Relaxed crystal structures

BaHf4N6 (Cmcm), relaxed in r2SCANh:
{"group": "Cmcm", "cell": {"a": 3.226, "b": 10.758, "c": 17.128}, "sites": [["Ba", "4c", 0, 0.1506, 0.25], ["Hf", "8f", 0, 0.1016, 0.6366], ["Hf", "8f", 0, 0.3689, 0.5451], ["N", "4a", 0, 0, 0], ["N", "4c", 0, 0.8456, 0.25], ["N", "8f", 0, 0.2635, 0.0781], ["N", "8f", 0, 0.4765, 0.6431]]}

HfZr2N4 (Pnma), relaxed in r2SCAN:
{"group": "Pnma", "cell": {"a": 10.45, "b": 3.117, "c": 10.417}, "sites": [["Zr", "4c", 0.2488, 0.25, 0.3649], ["Hf", "4c", 0.0716, 0.25, 0.6179], ["Zr", "4c", 0.4259, 0.25, 0.6186], ["N", "4c", 1.0031, 0.25, 0.2529], ["N", "4c", 0.2477, 0.25, 0.724], ["N", "4c", 0.6218, 0.25, 0.5208], ["N", "4c", 0.8799, 0.25, 0.5192]]}
